Relaxed point defects in PrIO5 (C2/c)

Each is one defect in a periodic cell, named by the atoms that it adds and removes. Nearby atoms may have rearranged, and its site needn't be the most stable one. Unless it was free, the lattice is the bulk crystal's, which may come from another functional.

One O vacancy (I10O49Pr10, charge +2), loosely relaxed in r2SCAN:
69
Lattice="3.2911 6.6006 -6.9832 -4.5612 9.901 -0.0083 5.8312 6.6006 6.9999" pbc="T T T"
Pr 2.59 9.683 -5.187
O 2.473 7.083 -5.097
O -0.02 13.132 -4.374
O 4.619 9.836 -4.162
O 1.941 4.848 -3.704
O 1.772 11.374 -3.683
O 1.834 17.963 -3.66
I 1.399 6.588 -3.593
I 1.551 13.221 -3.495
O 1.339 15.079 -3.31
O 1.728 8.314 -3.098
O -1.286 9.878 -2.666
O 3.144 13.339 -2.645
Pr 0.748 3.509 -1.772
O 1.026 6.093 -1.78
O 0.611 12.719 -1.829
Pr 5.321 13.463 -1.764
O 5.574 9.417 -1.651
Pr 0.806 10.221 -1.701
O 5.562 15.991 -1.654
Pr 1.1 16.785 -1.623
O 3.006 9.979 -0.971
O -1.497 6.698 -0.904
O -1.787 13.189 -0.711
O 7.408 13.258 -0.659
O 3.081 16.579 -0.734
O -0.055 15.092 -0.344
O 0.101 1.825 -0.189
O 0.22 8.469 -0.153
O 4.711 11.745 -0.172
O 4.88 18.309 -0.152
I -0.117 13.246 -0.05
I 4.536 9.897 -0.009
I 0.022 6.631 0.061
O 4.371 8.039 0.128
I 4.72 16.467 0.062
O -0.146 4.776 0.181
O -0.131 11.396 0.232
O 4.462 14.641 0.244
O 4.374 21.229 0.165
O 1.573 13.321 0.579
O 1.648 6.518 0.811
O -2.988 9.819 0.76
O 6.306 16.351 0.904
O 6.068 9.824 0.959
O 3.459 10.348 1.62
Pr 3.507 12.901 1.64
O -0.847 7.117 1.744
O -0.804 13.726 1.743
Pr 3.719 19.477 1.679
Pr 3.781 6.353 1.767
Pr -0.857 9.656 1.752
O 3.855 16.984 1.777
O 1.365 16.484 2.607
O 5.613 13.192 2.738
O 1.175 9.747 2.889
O 3.083 8.044 3.306
O 3.057 14.641 3.263
I 2.88 9.885 3.473
I -1.576 13.217 3.531
I 2.954 16.488 3.468
O 2.815 5.157 3.734
O 2.691 11.73 3.653
O 2.827 18.338 3.702
O 4.582 10.035 4.081
O 0.083 13.274 4.23
Pr 2.162 13.452 5.238
O 2.003 16.003 5.185
I 1.244 16.468 6.925

One O vacancy (I10O49Pr10, charge +1, atomic moments summing to 0.8 μB), loosely relaxed in r2SCAN:
69
Lattice="3.2911 6.6006 -6.9832 -4.5612 9.901 -0.0083 5.8312 6.6006 6.9999" pbc="T T T"
O 2.521 7.077 -5.231
Pr 2.573 9.66 -5.206
O -0.017 13.129 -4.349
O 4.62 9.829 -4.184
O 1.809 4.712 -3.69
O 1.804 11.392 -3.69
O 1.827 17.951 -3.671
I 1.527 6.588 -3.543
I 1.577 13.231 -3.507
O 1.338 15.09 -3.311
O 1.58 8.465 -3.248
O -1.302 9.903 -2.669
O 3.164 13.37 -2.644
Pr 0.758 3.539 -1.757
O 0.663 12.721 -1.812
Pr 5.339 13.465 -1.757
O 0.949 6.112 -1.665
O 5.541 9.405 -1.67
Pr 0.801 10.205 -1.737
O 5.537 15.994 -1.658
Pr 1.089 16.785 -1.634
O 2.992 9.986 -0.956
O -1.555 6.713 -0.826
O -1.739 13.212 -0.719
O 7.435 13.269 -0.743
O 3.065 16.572 -0.744
O 0.006 15.086 -0.317
O 0.127 1.837 -0.226
O 0.232 8.459 -0.16
O 4.726 11.736 -0.174
O 4.848 18.315 -0.16
I 0.027 6.615 0.041
I 4.528 9.891 -0.013
I -0.072 13.234 -0.039
O 4.342 8.031 0.119
I 4.698 16.478 0.064
O -0.175 4.769 0.21
O -0.119 11.39 0.233
O 4.458 14.647 0.245
O 4.364 21.243 0.177
O 1.609 13.283 0.63
O -2.94 9.814 0.686
O 1.616 6.511 0.889
O 6.071 9.785 0.928
O 6.288 16.374 0.889
O 3.487 10.358 1.635
Pr -0.862 9.647 1.725
Pr 3.603 12.91 1.691
O -0.795 13.722 1.748
Pr 3.712 19.497 1.71
Pr 3.757 6.344 1.764
O -0.852 7.133 1.757
O 3.828 16.986 1.772
O 1.349 16.453 2.602
O 5.738 13.153 2.753
O 1.18 9.769 2.879
O 3.073 8.05 3.301
O 3.068 14.637 3.273
I 2.878 9.892 3.481
I -1.582 13.207 3.52
I 2.929 16.484 3.485
O 2.807 5.145 3.735
O 2.703 11.738 3.667
O 2.787 18.328 3.703
O 4.571 10.024 4.106
O 0.068 13.255 4.24
O 2 15.991 5.174
Pr 2.155 13.467 5.259
I 5.799 6.588 6.954

One Pr vacancy (I10O50Pr9, charge -3), loosely relaxed in r2SCAN:
69
Lattice="3.2911 6.6006 -6.9832 -4.5612 9.901 -0.0083 5.8312 6.6006 6.9999" pbc="T T T"
I 3.26 6.583 -6.913
O 2.471 6.979 -5.21
O 4.607 9.829 -4.257
O 0.02 13.193 -4.274
O 1.856 11.431 -3.701
O 1.876 17.939 -3.679
O 1.795 4.695 -3.612
I 1.652 6.568 -3.502
I 1.688 13.222 -3.536
O 1.502 15.078 -3.311
O 1.385 8.32 -3.175
O 3.291 6.616 -2.703
O -1.317 10.004 -2.697
O 3.317 13.376 -2.729
Pr 0.887 10.156 -1.918
O 0.817 6.067 -1.75
O 5.345 16.017 -1.798
Pr 0.813 16.782 -1.788
O 5.429 9.402 -1.687
O 0.857 12.745 -1.747
Pr 5.407 13.491 -1.742
Pr 0.748 3.56 -1.574
O -1.64 6.773 -0.822
O 2.942 9.975 -0.772
O -1.602 13.321 -0.8
O 2.915 16.583 -0.765
O 7.469 13.239 -0.735
O 0.266 1.717 -0.293
O 0.193 8.468 -0.24
O 4.741 11.742 -0.208
O 0.228 15.054 -0.208
O 4.64 18.382 -0.183
I 0 6.613 -0.031
I 4.574 9.898 0.006
I 0.035 13.202 -0.034
I 4.544 16.512 0.035
O -0.155 11.355 0.132
O -0.21 4.833 0.215
O 4.399 8.054 0.217
O 4.334 14.639 0.17
O 4.35 21.216 0.208
O 1.648 6.586 0.762
O -2.941 9.701 0.81
O 6.179 9.827 0.841
O 1.654 13.093 0.778
O 6.136 16.443 0.789
Pr 3.716 6.311 1.729
O -0.819 7.168 1.721
Pr -0.826 9.65 1.689
O 3.737 10.413 1.748
O -0.765 13.698 1.715
Pr 3.771 12.945 1.756
O 3.645 17.01 1.789
Pr 3.738 19.527 1.825
O 1.299 9.822 2.657
O 5.853 13.015 2.69
O 1.235 16.396 2.757
O 3.103 8.063 3.275
O 3.087 14.657 3.286
I 2.911 3.306 3.471
I 2.904 9.906 3.491
I 2.869 16.498 3.545
O 2.801 5.181 3.699
O 2.721 11.753 3.688
O 2.677 18.34 3.755
O 4.53 9.999 4.275
O -0.018 13.289 4.252
Pr 2.082 13.466 5.272
O 2.078 15.931 5.25

One Pr vacancy (I10O50Pr9, charge -2, atomic moments summing to 0.9 μB), loosely relaxed in r2SCAN:
69
Lattice="3.2911 6.6006 -6.9832 -4.5612 9.901 -0.0083 5.8312 6.6006 6.9999" pbc="T T T"
I 3.266 6.582 -6.907
O 2.472 6.975 -5.207
O 4.587 9.831 -4.261
O 0.03 13.184 -4.28
O 1.875 11.438 -3.721
O 1.844 17.952 -3.698
O 1.799 4.695 -3.61
I 1.647 6.564 -3.503
I 1.693 13.23 -3.536
O 1.502 15.08 -3.311
O 1.379 8.318 -3.185
O 3.279 6.618 -2.694
O -1.306 10.008 -2.707
O 3.32 13.377 -2.727
Pr 0.89 10.158 -1.921
O 0.865 12.745 -1.758
O 5.344 16.016 -1.782
Pr 0.794 16.785 -1.782
O 0.809 6.059 -1.744
O 5.423 9.406 -1.702
Pr 5.42 13.495 -1.728
Pr 0.748 3.545 -1.579
O -1.638 6.758 -0.809
O 2.94 9.976 -0.78
O -1.599 13.324 -0.807
O 2.916 16.589 -0.773
O 7.48 13.236 -0.74
O 0.27 1.718 -0.275
O 0.199 8.459 -0.245
O 4.732 11.748 -0.207
O 0.227 15.055 -0.206
O 4.663 18.377 -0.181
I 0.007 6.612 -0.028
I 4.569 9.904 0.003
I 0.033 13.202 -0.04
I 4.537 16.517 0.033
O -0.153 11.355 0.121
O -0.216 4.831 0.237
O 4.396 8.058 0.211
O 4.35 14.653 0.189
O 4.357 21.214 0.207
O 1.649 6.568 0.766
O -2.938 9.695 0.817
O 6.179 9.831 0.826
O 1.647 13.097 0.78
O 6.145 16.448 0.788
Pr 3.737 6.32 1.731
O -0.809 7.174 1.724
Pr -0.816 9.655 1.677
O 3.733 10.407 1.749
O -0.784 13.699 1.719
Pr 3.758 12.934 1.764
O 3.653 17.01 1.777
Pr 3.724 19.532 1.822
O 1.292 9.824 2.672
O 5.849 13.005 2.693
O 1.245 16.39 2.758
O 3.094 8.06 3.281
O 3.097 14.657 3.291
I 2.908 3.31 3.47
I 2.902 9.905 3.497
I 2.876 16.497 3.548
O 2.769 5.173 3.692
O 2.719 11.751 3.695
O 2.682 18.338 3.748
O -0.025 13.292 4.249
O 4.526 9.995 4.281
Pr 2.087 13.478 5.264
O 2.091 15.936 5.255

One I vacancy (I9O50Pr10, charge -7), loosely relaxed in r2SCAN:
69
Lattice="3.2911 6.6006 -6.9832 -4.5612 9.901 -0.0083 5.8312 6.6006 6.9999" pbc="T T T"
O -0.107 14.749 -6.491
Pr 2.579 9.244 -5.373
O 2.429 6.662 -5.023
O -0.121 12.977 -4.118
O 4.475 10.065 -3.962
O 1.571 17.936 -3.786
O 1.811 11.319 -3.687
I 1.605 13.186 -3.602
O 1.253 15.072 -3.481
O 1.796 4.662 -3.426
I 1.657 6.499 -3.357
O 1.474 8.384 -3.256
O -1.22 10.067 -2.901
O 3.195 13.414 -2.838
O 3.308 6.705 -2.534
Pr 0.817 10.147 -1.789
Pr 0.931 16.714 -1.757
O 0.952 6.131 -1.589
O 5.625 9.381 -1.63
O 0.915 12.682 -1.63
O 5.65 16.12 -1.586
Pr 0.708 2.748 -1.46
Pr 6.669 13.266 -1.167
O -1.623 6.414 -1.003
O -1.579 13.355 -0.97
O 3.055 10.052 -0.911
O 3.081 16.458 -0.905
O 3.296 21.364 -0.622
O -0.07 8.398 -0.312
O 0.213 15.027 -0.166
O 4.662 18.429 -0.242
O 4.863 11.795 -0.147
I -0.098 6.522 -0.036
I 4.609 9.936 0.042
I -0.048 13.162 -0.035
I 4.658 16.577 0.041
O 4.35 8.072 0.175
O -0.305 11.304 0.153
O -0.101 4.67 0.25
O 4.63 14.7 0.313
O 1.265 1.737 0.628
O 1.484 6.643 0.902
O 1.506 13.045 0.918
O 6.14 9.746 0.978
O 6.18 16.684 1.013
Pr -2.113 9.832 1.175
Pr 3.855 20.348 1.463
O -1.083 6.984 1.594
O 3.645 10.419 1.635
O -1.063 13.717 1.638
O 3.596 16.962 1.587
Pr 3.63 6.385 1.764
Pr 3.746 12.955 1.794
O 1.25 16.394 2.553
O 1.365 9.69 2.847
O 5.788 13.033 2.897
O 3.086 14.716 3.266
I 2.908 16.602 3.362
O 2.769 18.438 3.428
O 3.305 8.029 3.487
I -1.645 13.199 3.491
I 2.956 9.916 3.607
O 2.754 11.783 3.693
O 2.99 5.163 3.793
O 0.086 13.034 3.97
O 4.684 10.121 4.12
O 2.146 16.441 5.033
Pr 1.98 13.855 5.384
O 4.668 8.349 6.499

One I vacancy (I9O50Pr10, charge -6, atomic moments summing to 0.9 μB), loosely relaxed in r2SCAN:
69
Lattice="3.2911 6.6006 -6.9832 -4.5612 9.901 -0.0083 5.8312 6.6006 6.9999" pbc="T T T"
O -0.254 14.68 -6.454
Pr 2.544 9.373 -5.325
O 2.456 6.874 -5.051
O -0.114 12.93 -4.079
O 4.481 10.142 -3.961
O 1.492 17.946 -3.843
O 1.837 11.333 -3.688
O 1.82 4.696 -3.56
I 1.621 13.207 -3.618
O 1.225 15.069 -3.514
I 1.679 6.537 -3.414
O 1.479 8.405 -3.186
O -1.231 10.024 -2.875
O 3.224 13.453 -2.901
O 3.314 6.676 -2.563
Pr 0.814 10.181 -1.769
Pr 0.927 16.701 -1.773
O 0.935 6.019 -1.624
O 5.638 9.366 -1.634
O 0.954 12.712 -1.61
Pr 0.716 3.141 -1.505
O 5.717 16.129 -1.529
Pr 6.866 13.221 -1.103
O -1.606 6.482 -1.043
O -1.547 13.443 -0.987
O 3.074 10.103 -0.944
O 3.083 16.463 -0.905
O 3.4 21.258 -0.499
O -0.018 8.41 -0.328
O 4.711 18.387 -0.25
I -0.088 6.562 -0.052
O 4.951 11.765 -0.131
O 0.265 15.043 -0.121
I 4.599 9.918 0.034
I -0.036 13.181 -0.029
O 4.303 8.057 0.135
O -0.388 11.333 0.133
I 4.646 16.538 0.054
O -0.161 4.715 0.256
O 4.584 14.687 0.323
O 1.177 1.86 0.521
O 1.477 6.632 0.905
O 1.49 12.992 0.948
O 6.11 9.661 0.993
Pr -2.324 9.914 1.106
O 6.157 16.624 1.052
O -1.161 6.983 1.53
Pr 3.835 19.937 1.529
O 3.608 10.389 1.614
O -1.073 13.734 1.645
O 3.606 17.07 1.621
Pr 3.633 6.396 1.781
Pr 3.754 12.917 1.77
O 1.242 16.417 2.603
O 1.337 9.655 2.903
O 5.814 13.073 2.855
O 3.089 14.69 3.189
I 2.893 16.557 3.425
I 2.914 3.3 3.499
O 3.328 8.032 3.519
I 2.94 9.897 3.621
O 2.748 18.398 3.573
O 2.729 11.771 3.689
O 3.069 5.154 3.854
O 0.076 12.959 3.973
O 4.676 10.169 4.079
O 2.149 16.216 5.076
Pr 2.017 13.715 5.317
O 4.786 8.413 6.455

One interstitial Pr atom (I10O50Pr11, charge +3), loosely relaxed in r2SCAN:
71
Lattice="3.2911 6.6006 -6.9832 -4.5612 9.901 -0.0083 5.8312 6.6006 6.9999" pbc="T T T"
Pr 2.477 9.668 -5.301
O 2.546 7.148 -5.228
O 4.604 9.873 -4.49
Pr -0.297 15.465 -4.493
O -0.085 13.164 -4.077
O 1.986 4.858 -3.771
O 1.594 17.82 -3.761
O 1.752 11.342 -3.745
I 6.116 9.828 -3.518
I 1.682 13.146 -3.462
I 1.584 6.71 -3.429
O 1.444 8.521 -3.295
O 1.562 15.042 -3.163
O 3.4 13.238 -2.985
O -1.422 9.956 -2.817
O 3.311 6.784 -2.72
O 5.08 9.382 -1.89
Pr 0.966 3.595 -1.755
Pr 0.642 10.214 -1.818
Pr 5.365 13.473 -1.789
O 0.93 6.148 -1.715
O 1.029 12.71 -1.692
Pr 1.025 16.886 -1.492
O 3.205 16.555 -1.049
O -1.659 6.738 -0.941
O -1.499 13.246 -0.843
O 2.715 10 -0.75
O 7.371 13.11 -0.697
O -0.032 1.889 -0.404
O 4.612 11.735 -0.274
O 0.104 8.482 -0.225
O 0.174 15.086 -0.183
I 4.376 9.909 -0.078
O 4.802 18.347 -0.139
I -0.126 6.646 -0.013
I 0.075 13.238 0.048
I 4.681 16.48 -0.006
O -0.256 4.794 0.102
O 4.224 8.068 0.184
O -0.075 11.386 0.236
O 4.456 14.645 0.159
O 4.512 21.315 0.342
O 6.097 9.756 0.531
O -2.927 10.033 0.559
O 1.691 13.199 0.813
O 1.403 6.586 0.946
O 6.12 16.431 1.055
O 3.537 16.934 1.586
Pr 3.467 19.395 1.599
Pr 3.597 6.313 1.741
O -1.15 7.195 1.665
O 3.694 10.399 1.718
Pr 3.768 12.927 1.733
Pr -0.392 9.718 1.809
O -0.75 13.667 1.769
O 1.181 16.402 2.601
O 5.845 13.118 2.752
O 1.402 9.74 3
O 2.973 14.627 3.238
O 3.28 8.066 3.366
I 2.809 16.468 3.357
I 3.119 9.905 3.567
O 2.655 18.324 3.592
O 2.778 5.065 3.726
O 2.843 11.736 3.724
O 4.812 10.091 4.113
O -0.169 12.987 4.352
O 1.906 15.97 5.128
Pr 2.01 13.418 5.171
O 2.528 9.427 5.412
I 5.774 6.666 6.806

One interstitial Pr atom (I10O50Pr11, charge +2, atomic moments summing to 0.9 μB), loosely relaxed in r2SCAN:
71
Lattice="3.2911 6.6006 -6.9832 -4.5612 9.901 -0.0083 5.8312 6.6006 6.9999" pbc="T T T"
O 2.546 7.13 -5.45
Pr 2.484 9.636 -5.331
Pr -0.424 15.38 -4.458
O 4.561 9.814 -4.391
O -0.065 13.092 -4.045
O 1.945 4.685 -3.768
O 1.83 11.342 -3.727
O 1.69 17.88 -3.722
I 6.131 9.858 -3.514
I 1.703 13.147 -3.456
I 1.506 6.739 -3.359
O 1.454 8.588 -3.303
O 1.52 15.044 -3.195
O -1.335 9.942 -2.97
O 3.412 13.303 -2.96
O 3.41 6.786 -2.693
Pr 0.943 3.61 -1.807
O 5.215 9.401 -1.814
Pr 0.642 10.229 -1.827
Pr 5.406 13.472 -1.78
O 1.078 12.718 -1.669
O 1.013 6.18 -1.576
Pr 0.984 16.871 -1.534
O 3.201 16.552 -1.083
O 7.523 13.166 -0.952
O -1.621 6.74 -0.945
O -1.486 13.261 -0.912
O 2.752 9.998 -0.828
O 0.135 1.901 -0.435
O 4.612 11.75 -0.272
O 0.136 8.483 -0.201
O 0.182 15.091 -0.175
I 4.373 9.924 -0.071
O 4.801 18.334 -0.14
I -0.11 6.643 0.027
I 0.051 13.245 0.033
I 4.658 16.47 -0.016
O -0.259 4.787 0.122
O 4.442 14.629 0.144
O 4.238 8.081 0.186
O -0.104 11.395 0.226
O 4.494 21.301 0.278
O -2.867 9.945 0.628
O 6.046 9.811 0.652
O 1.633 13.194 0.871
O 1.38 6.578 1.05
O 6.086 16.409 1.066
O 3.443 16.895 1.533
Pr 3.453 19.371 1.606
Pr 3.607 6.324 1.736
O -1.171 7.179 1.666
O 3.589 10.406 1.68
Pr 3.745 12.923 1.726
O -0.858 13.684 1.713
Pr -0.491 9.715 1.789
O 1.148 16.378 2.705
O 1.337 9.751 3.005
O 5.649 13.154 2.999
O 2.964 14.608 3.225
O 3.224 8.075 3.326
I 2.822 16.446 3.366
I 3.063 9.908 3.55
O 2.672 18.294 3.597
O 2.719 5.093 3.688
O 2.799 11.735 3.719
O 4.768 10.078 4.069
O -0.114 13.138 4.292
Pr 2.038 13.438 5.199
O 2.136 15.964 5.182
O 2.522 9.428 5.409
I 5.845 6.681 6.804

O in place of one Pr atom (I10O51Pr9, charge -1, atomic moments summing to 1.7 μB), loosely relaxed in r2SCAN:
70
Lattice="3.2911 6.6006 -6.9832 -4.5612 9.901 -0.0083 5.8312 6.6006 6.9999" pbc="T T T"
I -1.259 16.485 -6.881
O 1.576 9.464 -6.18
O 2.735 6.904 -5.07
O 4.527 9.855 -4.258
O 0.112 13.126 -4.344
O 1.638 18.014 -3.844
O 1.988 11.455 -3.652
O 1.78 4.705 -3.591
I 1.582 6.575 -3.513
I 1.748 13.247 -3.54
O 1.468 15.1 -3.361
O 1.294 8.344 -3.276
O -1.325 10.05 -2.716
O 3.313 13.473 -2.634
O 3.106 6.655 -2.523
O 0.575 6.083 -1.865
Pr 0.893 10.16 -1.93
Pr 0.663 16.765 -1.862
O 5.433 9.405 -1.767
O 0.843 12.756 -1.761
Pr 5.423 13.509 -1.692
O 5.473 16.053 -1.679
Pr 0.763 3.554 -1.577
O 2.818 16.634 -0.896
O 2.963 9.941 -0.793
O -1.606 13.331 -0.781
O -1.695 6.754 -0.644
O 7.473 13.373 -0.612
O 0.185 8.47 -0.271
O 0.421 1.702 -0.226
O 4.717 11.744 -0.213
O 0.223 15.055 -0.207
O 4.677 18.405 -0.172
I 0.045 13.199 -0.074
I 0.017 6.619 -0.042
I 4.586 9.899 -0.003
I 4.358 16.553 -0.034
O -0.139 11.359 0.122
O -0.152 4.837 0.242
O 4.449 8.052 0.19
O 4.321 14.667 0.199
O 4.295 21.227 0.16
O 1.724 6.592 0.595
O -2.869 9.568 0.723
O 6.204 9.848 0.793
O 1.617 13.118 0.82
O 6.361 16.413 1.367
Pr -0.785 9.635 1.648
Pr 3.725 6.347 1.703
O 3.713 10.39 1.75
O -0.637 7.167 1.784
Pr 3.736 12.925 1.769
O -0.847 13.727 1.77
O 3.664 17.032 1.755
Pr 3.763 19.583 1.851
O 5.921 13.01 2.464
O 1.251 16.369 2.704
O 1.268 9.886 2.794
O 3.052 8.055 3.287
O 3.125 14.668 3.295
I 2.93 9.911 3.511
I -1.586 13.227 3.481
I 2.853 16.507 3.554
O 2.669 5.136 3.695
O 2.803 11.762 3.728
O 2.647 18.348 3.721
O 4.568 9.944 4.266
O 0.028 13.22 4.25
O 2.02 15.951 5.201
Pr 2.155 13.508 5.284

O in place of one Pr atom (I10O51Pr9, charge -3, atomic moments summing to 1.7 μB), loosely relaxed in r2SCAN:
70
Lattice="3.2911 6.6006 -6.9832 -4.5612 9.901 -0.0083 5.8312 6.6006 6.9999" pbc="T T T"
I 3.282 6.595 -6.888
O 1.867 9.524 -5.615
O 0.693 9.441 -5.267
O 2.716 6.902 -5.068
O 0.023 13.171 -4.264
O 4.531 9.897 -4.197
O 1.887 11.459 -3.683
O 1.783 17.951 -3.746
O 1.746 4.693 -3.612
I 1.637 6.556 -3.485
I 1.699 13.252 -3.541
O 1.477 15.103 -3.333
O 1.425 8.307 -3.102
O 3.335 13.44 -2.759
O -1.356 10.012 -2.645
O 3.195 6.536 -2.544
Pr 0.873 10.177 -1.909
O 0.641 6.059 -1.83
Pr 5.428 13.514 -1.767
Pr 0.742 16.81 -1.837
O 5.498 9.412 -1.685
O 0.928 12.769 -1.726
Pr 0.748 3.553 -1.588
O 2.969 9.988 -0.857
O -1.566 13.357 -0.912
O -1.711 6.825 -0.784
O 2.877 16.603 -0.836
O 7.44 13.401 -0.584
O 0.194 8.471 -0.257
O 0.369 1.727 -0.228
O 4.762 11.75 -0.249
O 0.253 15.07 -0.221
O 4.566 18.502 -0.175
I -0.048 6.625 -0.064
I 0.024 13.221 -0.059
I 4.578 9.914 -0.028
I 4.459 16.549 -0.017
O -0.183 11.373 0.096
O 4.316 14.587 0.118
O -0.296 4.844 0.171
O 4.386 8.069 0.181
O 4.272 21.25 0.179
O 1.629 6.531 0.66
O -2.885 9.613 0.71
O 1.594 13.094 0.844
O 6.151 9.83 0.863
O -0.901 13.708 1.634
Pr 3.706 6.324 1.686
O -0.801 7.182 1.72
Pr -0.801 9.667 1.674
O 3.678 10.437 1.664
Pr 3.767 12.965 1.718
O 3.678 17.017 1.841
Pr 3.714 19.552 1.828
O 5.928 13.098 2.546
O 1.299 9.857 2.659
O 1.24 16.391 2.693
O 3.105 8.064 3.188
O 3.095 14.67 3.279
I 2.879 3.323 3.434
I 2.938 9.911 3.445
I 2.845 16.507 3.546
O 2.837 5.196 3.693
O 2.778 11.758 3.679
O 2.646 18.346 3.76
O 4.611 9.982 4.141
O -0.008 13.245 4.124
O 2.201 9.439 5.137
Pr 2.035 13.483 5.244
O 1.957 15.95 5.199

O in place of one Pr atom (I10O51Pr9, charge -5), loosely relaxed in r2SCAN:
70
Lattice="3.2911 6.6006 -6.9832 -4.5612 9.901 -0.0083 5.8312 6.6006 6.9999" pbc="T T T"
I -1.277 16.46 -6.881
O 1.092 9.494 -5.762
O 2.755 6.871 -5.053
O 4.595 9.852 -4.321
O 0.013 13.196 -4.222
O 1.961 11.5 -3.753
O 1.86 17.944 -3.744
I 1.722 13.284 -3.574
O 1.841 4.661 -3.536
I 1.752 6.53 -3.449
O 1.518 15.143 -3.366
O 1.512 8.281 -3.11
O 3.386 13.491 -2.841
O -1.461 10.051 -2.585
O 3.336 6.546 -2.539
Pr 0.824 10.166 -2.118
O 0.769 6.051 -1.779
O 5.433 9.403 -1.76
O 0.976 12.784 -1.757
Pr 5.465 13.558 -1.799
Pr 0.959 16.801 -1.756
Pr 0.719 3.546 -1.529
O -1.657 6.875 -0.912
O 2.93 9.993 -0.892
O -1.546 13.371 -0.86
O 3.041 16.641 -0.734
O 7.439 13.295 -0.577
O 0.242 8.487 -0.302
O 4.746 11.765 -0.314
O 0.294 1.711 -0.214
O 0.328 15.059 -0.214
I -0.041 6.645 -0.091
I 4.551 9.933 -0.081
I 0.092 13.198 -0.071
O -0.136 11.348 0.022
O 4.73 18.541 0.033
O 4.412 14.521 0.131
O -0.368 4.875 0.162
O 4.394 8.077 0.156
I 4.657 16.518 0.169
O 4.319 21.214 0.266
O 1.596 6.517 0.729
O -2.861 9.658 0.712
O 6.165 9.85 0.76
O 1.675 13.054 0.816
Pr 3.702 6.303 1.638
O -0.868 7.222 1.647
Pr -0.757 9.693 1.622
O 3.738 10.474 1.619
O -0.778 13.68 1.671
Pr 3.86 12.991 1.754
O 3.33 17.047 1.883
Pr 3.67 19.495 1.885
O 5.815 16.34 2.005
O 1.362 9.849 2.505
O 6.006 13.029 2.625
O 1.066 16.32 2.899
O 3.186 8.065 3.069
O 3.046 14.667 3.309
I 2.899 3.315 3.414
I 2.965 9.9 3.385
O 2.765 11.751 3.643
I 2.746 16.502 3.586
O 2.806 5.186 3.658
O 2.516 18.337 3.866
O 4.655 10.028 4.068
O -0.032 13.263 4.218
O 2.222 9.39 4.967
Pr 2.02 13.407 5.301
O 1.953 15.885 5.285

O in place of one Pr atom (I10O51Pr9, charge -2, atomic moments summing to 0.8 μB), loosely relaxed in r2SCAN:
70
Lattice="3.2911 6.6006 -6.9832 -4.5612 9.901 -0.0083 5.8312 6.6006 6.9999" pbc="T T T"
I 3.28 6.573 -6.856
O 2.762 6.848 -5.043
O 0.084 13.18 -4.373
O 4.625 9.941 -4.271
O 1.909 11.457 -3.697
O 1.805 17.954 -3.722
O 1.784 4.69 -3.564
I 1.594 6.565 -3.501
I 1.711 13.251 -3.541
O 1.311 8.342 -3.296
O 1.467 15.102 -3.334
O -1.353 10.012 -2.651
O 3.288 13.428 -2.632
O 3.106 6.647 -2.492
O 0.562 6.096 -1.864
Pr 0.907 10.163 -1.933
Pr 0.692 16.805 -1.854
O 0.785 12.756 -1.801
O 5.41 9.417 -1.698
Pr 5.422 13.467 -1.716
O 5.401 16.027 -1.668
Pr 0.77 3.559 -1.535
O -1.612 13.326 -0.764
O 2.798 16.61 -0.796
O 2.936 9.951 -0.749
O -1.723 6.737 -0.648
O 7.434 13.359 -0.54
O 0.129 8.496 -0.29
O 0.381 1.694 -0.213
O 4.719 11.738 -0.198
O 0.223 15.066 -0.236
O 4.71 18.353 -0.173
I 0.049 13.216 -0.056
I -0.004 6.65 -0.041
I 4.587 9.889 -0.003
I 4.38 16.523 -0.013
O -0.116 11.371 0.134
O 4.43 8.052 0.223
O 4.344 14.669 0.232
O 4.291 21.213 0.171
O -0.123 4.868 0.254
O 7.301 16.221 0.479
O 1.714 6.664 0.586
O -2.869 9.569 0.683
O 1.694 13.123 0.707
O 6.19 9.84 0.837
O 6.265 16.372 1.16
Pr 3.714 6.317 1.703
Pr -0.801 9.675 1.68
O -0.705 13.714 1.73
O -0.657 7.197 1.79
O 3.73 10.392 1.779
Pr 3.742 12.911 1.771
O 3.769 17.007 1.784
Pr 3.741 19.569 1.852
O 5.936 12.992 2.472
O 1.303 16.385 2.62
O 1.29 9.847 2.772
O 3.087 8.056 3.313
O 3.112 14.646 3.307
I -1.63 13.227 3.448
I 2.937 9.906 3.513
I 2.848 16.491 3.565
O 2.889 5.207 3.73
O 2.781 11.756 3.73
O 2.658 18.335 3.725
O 4.554 9.96 4.311
O -0.01 13.218 4.263
O 1.937 15.95 5.165
Pr 2.093 13.497 5.274
